Relaxed structures from a DFT study of CO adsorbed on bare Mo(110)

They can include metastable forms and reference structures, such as a clean host or a free molecule. Learned potentials proposed many of the starting structures, and made any amorphous part.

A slab (CMo64O), relaxed in r2SCAN+rVV10 with the first 32 atoms held:
66
Lattice="10.8912 0 0 -3.6304 10.2683 0 0 0 24" pbc="T T F"
Mo 0.908 1.284 5
Mo 3.63 1.284 5
Mo 6.353 1.284 5
Mo 9.076 1.284 5
Mo 0 3.851 5
Mo 2.723 3.851 5
Mo 5.446 3.851 5
Mo 8.168 3.851 5
Mo -0.908 6.418 5
Mo 1.815 6.418 5
Mo 4.538 6.418 5
Mo 7.261 6.418 5
Mo -1.815 8.985 5
Mo 0.908 8.985 5
Mo 3.63 8.985 5
Mo 6.353 8.985 5
Mo 0 0 7.223
Mo 2.723 0 7.223
Mo 5.446 0 7.223
Mo 8.168 0 7.223
Mo -0.908 2.567 7.223
Mo 1.815 2.567 7.223
Mo 4.538 2.567 7.223
Mo 7.261 2.567 7.223
Mo -1.815 5.134 7.223
Mo 0.908 5.134 7.223
Mo 3.63 5.134 7.223
Mo 6.353 5.134 7.223
Mo -2.723 7.701 7.223
Mo 0 7.701 7.223
Mo 2.723 7.701 7.223
Mo 5.446 7.701 7.223
Mo 0.896 1.267 9.436
Mo 2.72 3.846 9.443
Mo 8.171 3.85 9.449
Mo 4.555 6.442 9.409
Mo 0.906 8.986 9.449
Mo 3.621 1.293 9.468
Mo 6.35 1.285 9.451
Mo 9.076 1.286 9.458
Mo 0.012 3.845 9.468
Mo 5.442 3.857 9.468
Mo -0.905 6.415 9.451
Mo 1.822 6.416 9.468
Mo 7.265 6.414 9.458
Mo -1.813 8.985 9.458
Mo 3.625 8.988 9.458
Mo 6.355 8.988 9.459
Mo 2.728 0.001 11.583
Mo 5.439 0.004 11.592
Mo 4.596 2.548 11.603
Mo -0.908 2.572 11.583
Mo 7.259 2.56 11.588
Mo -1.809 5.13 11.592
Mo 6.361 5.131 11.589
Mo 0.871 5.182 11.603
Mo -0.007 7.698 11.588
Mo 2.718 7.707 11.588
Mo 5.428 7.676 11.575
Mo 8.165 7.698 11.584
Mo 7.248 10.25 11.58
Mo 4.537 10.264 11.584
Mo 1.8 2.546 11.664
Mo 3.602 5.093 11.663
C 2.794 3.953 13.073
O 2.222 3.145 13.813

A slab (CMo64O), relaxed in rev-vdW-DF2 with the first 32 atoms held:
66
Lattice="10.9054 0 0 -3.6351 10.2817 0 0 0 24.0312" pbc="T T F"
Mo 0.909 1.286 5.007
Mo 3.635 1.286 5.007
Mo 6.361 1.286 5.007
Mo 9.088 1.286 5.007
Mo 0 3.856 5.007
Mo 2.727 3.856 5.007
Mo 5.453 3.856 5.007
Mo 8.179 3.856 5.007
Mo -0.909 6.426 5.007
Mo 1.817 6.426 5.007
Mo 4.544 6.426 5.007
Mo 7.27 6.426 5.007
Mo -1.817 8.997 5.007
Mo 0.909 8.997 5.007
Mo 3.635 8.997 5.007
Mo 6.361 8.997 5.007
Mo 0 0 7.232
Mo 2.727 0 7.232
Mo 5.453 0 7.232
Mo 8.179 0 7.232
Mo -0.909 2.57 7.232
Mo 1.817 2.57 7.232
Mo 4.544 2.57 7.232
Mo 7.27 2.57 7.232
Mo -1.817 5.141 7.232
Mo 0.909 5.141 7.232
Mo 3.635 5.141 7.232
Mo 6.361 5.141 7.232
Mo -2.727 7.711 7.232
Mo 0 7.711 7.232
Mo 2.727 7.711 7.232
Mo 5.453 7.711 7.232
Mo 7.297 6.448 9.415
Mo 0.906 1.287 9.472
Mo 3.635 1.271 9.454
Mo 6.356 1.289 9.471
Mo 9.081 1.285 9.464
Mo 5.447 3.849 9.458
Mo -0.007 3.858 9.455
Mo 2.731 3.856 9.489
Mo 8.178 3.86 9.468
Mo -0.904 6.427 9.459
Mo 1.824 6.42 9.466
Mo 4.558 6.419 9.478
Mo -1.815 9.001 9.469
Mo 0.91 8.997 9.466
Mo 3.631 8.993 9.464
Mo 6.355 9 9.471
Mo 5.439 0.022 11.607
Mo 8.16 0.002 11.608
Mo 7.314 2.538 11.621
Mo 1.789 2.564 11.572
Mo 9.971 2.56 11.608
Mo -1.803 5.131 11.606
Mo 0.848 5.14 11.611
Mo 6.364 5.135 11.636
Mo 0.004 7.712 11.597
Mo 2.731 7.677 11.605
Mo 5.452 7.721 11.594
Mo 8.172 7.7 11.581
Mo -0.911 10.269 11.599
Mo 7.269 10.27 11.597
Mo 4.567 2.537 11.656
Mo 3.527 5.157 11.677
C 5.228 4.27 12.989
O 4.177 3.811 13.544

A slab (CMo64O), relaxed in vdW-DF2 with the first 32 atoms held:
66
Lattice="11.1831 0 0 -3.7277 10.5435 0 0 0 24.6432" pbc="T T F"
Mo 0.932 1.318 5.134
Mo 3.727 1.318 5.134
Mo 6.523 1.318 5.134
Mo 9.319 1.318 5.134
Mo 0 3.954 5.134
Mo 2.796 3.954 5.134
Mo 5.592 3.954 5.134
Mo 8.387 3.954 5.134
Mo -0.932 6.59 5.134
Mo 1.864 6.59 5.134
Mo 4.66 6.59 5.134
Mo 7.456 6.59 5.134
Mo -1.864 9.226 5.134
Mo 0.932 9.226 5.134
Mo 3.727 9.226 5.134
Mo 6.523 9.226 5.134
Mo 0 0 7.417
Mo 2.796 0 7.417
Mo 5.592 0 7.417
Mo 8.387 0 7.417
Mo -0.932 2.636 7.417
Mo 1.864 2.636 7.417
Mo 4.66 2.636 7.417
Mo 7.456 2.636 7.417
Mo -1.864 5.272 7.417
Mo 0.932 5.272 7.417
Mo 3.727 5.272 7.417
Mo 6.523 5.272 7.417
Mo -2.796 7.907 7.417
Mo 0 7.907 7.417
Mo 2.796 7.907 7.417
Mo 5.592 7.907 7.417
Mo 0.933 1.32 9.713
Mo 3.721 1.309 9.703
Mo 6.519 1.324 9.721
Mo 9.318 1.317 9.704
Mo 5.588 3.949 9.703
Mo 0.001 3.953 9.705
Mo 2.803 3.951 9.721
Mo 8.381 3.964 9.724
Mo -0.927 6.586 9.712
Mo 1.864 6.588 9.704
Mo 4.672 6.587 9.723
Mo 7.472 6.613 9.661
Mo -1.86 9.231 9.714
Mo 0.934 9.227 9.713
Mo 3.728 9.226 9.704
Mo 6.519 9.229 9.712
Mo 5.597 -0.001 11.893
Mo 1.861 2.641 11.893
Mo 7.53 2.599 11.901
Mo 10.254 2.623 11.902
Mo 0.928 5.266 11.906
Mo 3.669 5.33 11.901
Mo 9.315 5.269 11.897
Mo -0.003 7.905 11.894
Mo 2.783 7.905 11.902
Mo 5.591 7.902 11.897
Mo 8.364 7.875 11.883
Mo -0.945 10.525 11.893
Mo 4.655 10.537 11.906
Mo 7.454 10.539 11.894
Mo 4.649 2.62 11.951
Mo 6.48 5.209 11.995
C 5.689 4.095 13.509
O 5.172 3.368 14.34

A slab (CMo64O), relaxed in RPBE with the first 32 atoms held:
66
Lattice="10.9969 0 0 -3.6656 10.3679 0 0 0 24.2328" pbc="T T F"
Mo 0.917 1.297 5.049
Mo 3.665 1.297 5.049
Mo 6.415 1.297 5.049
Mo 9.164 1.297 5.049
Mo 0 3.888 5.049
Mo 2.749 3.888 5.049
Mo 5.499 3.888 5.049
Mo 8.247 3.888 5.049
Mo -0.917 6.48 5.049
Mo 1.833 6.48 5.049
Mo 4.582 6.48 5.049
Mo 7.331 6.48 5.049
Mo -1.833 9.072 5.049
Mo 0.917 9.072 5.049
Mo 3.665 9.072 5.049
Mo 6.415 9.072 5.049
Mo 0 0 7.293
Mo 2.749 0 7.293
Mo 5.499 0 7.293
Mo 8.247 0 7.293
Mo -0.917 2.592 7.293
Mo 1.833 2.592 7.293
Mo 4.582 2.592 7.293
Mo 7.331 2.592 7.293
Mo -1.833 5.184 7.293
Mo 0.917 5.184 7.293
Mo 3.665 5.184 7.293
Mo 6.415 5.184 7.293
Mo -2.749 7.776 7.293
Mo 0 7.776 7.293
Mo 2.749 7.776 7.293
Mo 5.499 7.776 7.293
Mo 3.657 1.283 9.537
Mo 9.159 1.297 9.545
Mo 0.002 3.888 9.543
Mo 5.494 3.883 9.536
Mo 1.836 6.477 9.545
Mo 7.348 6.504 9.501
Mo 3.665 9.073 9.543
Mo 0.916 1.298 9.551
Mo 6.406 1.303 9.561
Mo 2.759 3.883 9.561
Mo 8.243 3.895 9.561
Mo -0.912 6.476 9.551
Mo 4.59 6.478 9.562
Mo -1.83 9.076 9.552
Mo 0.919 9.072 9.552
Mo 6.41 9.074 9.55
Mo 8.243 0.002 11.699
Mo 1.827 2.596 11.689
Mo 7.386 2.57 11.707
Mo 10.081 2.583 11.696
Mo -1.831 5.18 11.695
Mo 0.92 5.18 11.699
Mo 3.627 5.227 11.709
Mo 8.229 7.749 11.68
Mo -0.003 7.772 11.691
Mo 2.741 7.773 11.697
Mo 5.493 7.775 11.695
Mo -0.928 10.351 11.687
Mo 1.841 10.363 11.69
Mo 7.328 10.363 11.69
Mo 4.572 2.58 11.761
Mo 6.379 5.132 11.776
C 5.574 4 13.227
O 5.039 3.243 14.045
